Relaxed structures: I-42d SiO2(101) on P41212 TeO2(101)

2 cells of SiO2(101) on 1 of TeO2(101), with [010] along [010]; the film is strained by +2.2% and −2.2% in the plane and −0.5% along its normal. The learned potential PET-MAD placed the film on the substrate, for up to three pairs of terminations. DFT then relaxed up to 6 Å on each side of the interface, with the rest of the substrate held and the rest of the film rigid, and the same atoms of each slab alone.

The strained slab of I-42d SiO2(101) alone (40 O and 20 Si atoms), relaxed in r2SCAN+rVV10:
60
Lattice="4.7759 0 0 0 8.9761 0 0 0 33.6" pbc="T T F"
O 0.899 7.716 6.825
Si 0.178 7.432 8.133
O 3.685 6.371 8.245
O 1.188 1.902 8.278
Si 2.276 2.936 8.731
O 1.986 4.451 8.749
O 4.274 8.794 8.911
O 3.647 2.389 9.224
Si 2.513 5.997 9.234
Si 0.051 1.23 9.267
O 1.196 6.879 9.371
O 0.723 1.381 10.738
O 3.119 5.755 10.732
Si 2.563 5.726 12.237
O 3.72 0.201 12.272
Si 0.172 1.242 12.265
O 1.348 4.656 12.283
O 4.455 2.692 12.756
O 2.067 7.181 12.756
O 1.341 0.713 13.229
O 3.729 5.201 13.229
Si 0.173 4.148 13.259
Si 2.561 8.636 13.259
O 0.732 4.083 14.775
O 3.12 8.571 14.775
O 3.729 2.963 16.321
Si 0.174 4.016 16.289
O 1.341 7.451 16.321
Si 2.562 8.504 16.289
O 2.067 0.982 16.795
O 4.455 5.47 16.795
Si 2.561 2.437 17.299
O 1.341 3.491 17.269
Si 0.173 6.925 17.299
O 3.729 7.979 17.269
O 3.12 2.373 18.814
O 0.732 6.861 18.814
Si 2.562 2.306 20.329
Si 0.174 6.794 20.329
O 1.341 1.253 20.36
O 3.729 5.741 20.36
O 2.067 3.76 20.834
O 4.455 8.248 20.834
Si 0.173 0.727 21.338
O 3.729 1.781 21.308
Si 2.561 5.215 21.338
O 1.341 6.269 21.308
O 0.706 0.694 22.863
O 3.101 5.09 22.88
O 1.154 4.127 24.311
Si 2.363 5.249 24.317
O 3.597 8.55 24.324
Si 0.118 0.491 24.361
O 1.843 6.668 24.702
O 4.329 2.031 24.829
Si 4.566 3.558 24.802
O 3.461 4.538 25.337
O 1.284 0.136 25.376
Si 2.518 8.018 25.491
O 3.138 7.676 26.852

The interface (80 O, 20 Si and 20 Te atoms), relaxed in r2SCAN+rVV10:
120
Lattice="4.7759 0 0 0 8.9761 0 0 0 53.76" pbc="T T F"
O 3.868 0.232 6.518
Te 4.733 7.467 6.619
O 0.721 5.413 6.761
O 4.028 2.971 7.019
Te 2.676 1.696 7.348
O 3.372 6.709 7.698
O 1.035 8.15 8.107
Te 0.17 4.393 8.243
O 1.564 3.124 8.499
O 3.112 1.051 9.086
O 1.621 5.573 9.39
Te 2.272 7.318 9.381
Te 4.685 1.395 10.53
O 4.13 3.183 10.742
O 0.658 7.744 10.691
O 3.628 5.796 11.249
Te 2.497 4.29 11.551
O 3.543 0.507 11.754
O 1.155 1.86 12.174
Te 0.109 7.053 12.377
O 1.233 5.567 12.664
O 1.731 8.14 13.188
O 3.044 3.693 13.253
Te 2.279 0.957 13.388
Te 4.667 3.952 14.584
O 0.656 1.215 14.719
O 4.119 5.744 14.784
O 3.62 8.317 15.308
Te 2.497 6.831 15.595
O 3.543 3.049 15.798
O 1.155 4.401 16.218
Te 0.109 0.618 16.421
O 1.233 8.109 16.708
O 1.731 1.705 17.231
O 3.044 6.234 17.297
Te 2.279 3.498 17.432
Te 4.667 6.493 18.628
O 0.656 3.756 18.763
O 4.119 8.285 18.828
O 3.62 1.882 19.352
Te 2.497 0.396 19.639
O 3.543 5.59 19.842
O 1.155 6.942 20.261
Te 0.117 3.177 20.475
O 1.21 1.666 20.771
O 1.775 4.195 21.252
O 3.04 8.81 21.359
Te 2.267 6.011 21.482
Te 4.727 0.096 22.598
O 0.597 6.152 22.728
O 4.178 1.833 23.068
O 3.548 4.468 23.44
Te 2.493 2.978 23.864
O 3.797 8.021 23.873
O 1.517 0.459 24.009
Te 0.142 5.679 24.498
O 1.129 4.109 24.828
O 1.917 6.604 25.027
Te 2.34 8.398 25.338
O 3.228 2.751 25.659
O 0.545 8.57 26.299
Si 2.801 2.446 27.204
O 1.257 1.987 27.298
Si 0.386 0.631 27.511
O 3.642 1.144 27.679
O 3.086 3.654 28.262
O 0.814 8.81 28.845
Si 2.954 3.773 29.888
O 1.977 4.989 30.281
Si 0.155 8.387 30.25
O 3.407 8.886 30.293
O 0.123 6.792 30.43
O 2.39 2.361 30.454
O 4.354 4.158 30.601
Si 0.589 5.362 31
Si 2.487 0.905 31.153
O 1.041 0.199 31.361
O 3.164 1.029 32.605
O 0.776 5.517 32.605
Si 2.606 1.095 34.12
Si 0.218 5.584 34.12
O 1.386 2.149 34.151
O 3.773 6.637 34.151
O 4.499 4.13 34.625
O 2.111 8.618 34.625
O 3.773 1.621 35.099
Si 0.217 2.674 35.129
O 1.385 6.109 35.099
Si 2.605 7.162 35.129
O 0.776 2.739 36.644
O 3.164 7.227 36.644
Si 0.218 2.806 38.159
O 3.773 3.859 38.19
Si 2.606 7.294 38.159
O 1.386 8.347 38.19
O 4.499 1.352 38.664
O 2.111 5.84 38.664
O 1.385 3.331 39.138
O 3.773 7.819 39.138
Si 2.605 4.385 39.168
Si 0.217 8.873 39.168
O 3.164 4.449 40.683
O 0.776 8.938 40.683
O 1.206 5.268 42.148
Si 4.775 8.786 42.072
Si 2.512 4.338 42.162
O 3.563 0.833 42.256
O 4.277 7.28 42.267
O 1.995 2.829 42.533
Si 0.072 5.961 43.037
Si 2.425 1.443 43.24
O 3.619 4.915 43.216
O 1.164 0.182 43.28
O 0.844 6.59 44.331
O 2.762 1.695 44.76
Si 0.738 8.133 44.833
O 3.977 8.473 44.948
Si 3.099 0.547 45.953
O 1.706 8.614 45.953
O 3.75 1.001 47.246

The strained slab of I-42d SiO2(101) alone (40 O and 20 Si atoms), relaxed in r2SCAN+rVV10:
60
Lattice="4.7759 0 0 0 8.9761 0 0 0 34.56" pbc="T T F"
O 0.524 8.927 6.647
Si 1.005 0.433 7.989
O 2.574 0.903 8.289
O 0.294 1.839 8.697
Si 3.544 1.853 9.039
O 0.712 8.387 9.335
O 3.046 3.305 9.533
O 3.628 0.743 10.75
O 1.294 5.041 10.779
Si 0.133 8.514 10.782
Si 2.473 3.945 10.903
O 4.428 7.101 11.417
O 1.918 2.631 11.69
O 1.214 0.12 11.849
O 3.667 4.609 11.762
Si 0.163 5.598 11.805
Si 2.451 1.133 11.897
O 3.186 1.035 13.314
O 0.798 5.523 13.314
Si 2.627 1.102 14.829
Si 0.239 5.59 14.829
O 1.407 2.155 14.86
O 3.795 6.643 14.86
O 4.521 4.136 15.334
O 2.133 8.624 15.334
O 3.795 1.627 15.808
Si 0.239 2.681 15.838
O 1.406 6.115 15.808
Si 2.627 7.169 15.838
O 0.798 2.745 17.353
O 3.186 7.233 17.353
Si 0.239 2.812 18.868
O 3.795 3.865 18.899
Si 2.627 7.3 18.868
O 1.407 8.353 18.899
O 4.521 1.358 19.373
O 2.133 5.846 19.373
O 1.406 3.337 19.847
O 3.795 7.825 19.847
Si 2.627 4.391 19.877
Si 0.239 8.879 19.877
O 3.186 4.456 21.392
O 0.798 8.944 21.392
Si 0.02 8.792 22.782
Si 2.534 4.345 22.87
O 1.227 5.274 22.857
O 3.585 0.839 22.965
O 4.299 7.286 22.976
O 2.017 2.835 23.242
Si 0.093 5.967 23.746
Si 2.446 1.449 23.949
O 3.641 4.921 23.925
O 1.185 0.188 23.989
O 0.866 6.596 25.04
O 2.783 1.701 25.469
Si 0.759 8.139 25.542
O 3.999 8.479 25.657
Si 3.12 0.553 26.662
O 1.727 8.62 26.662
O 3.772 1.007 27.955
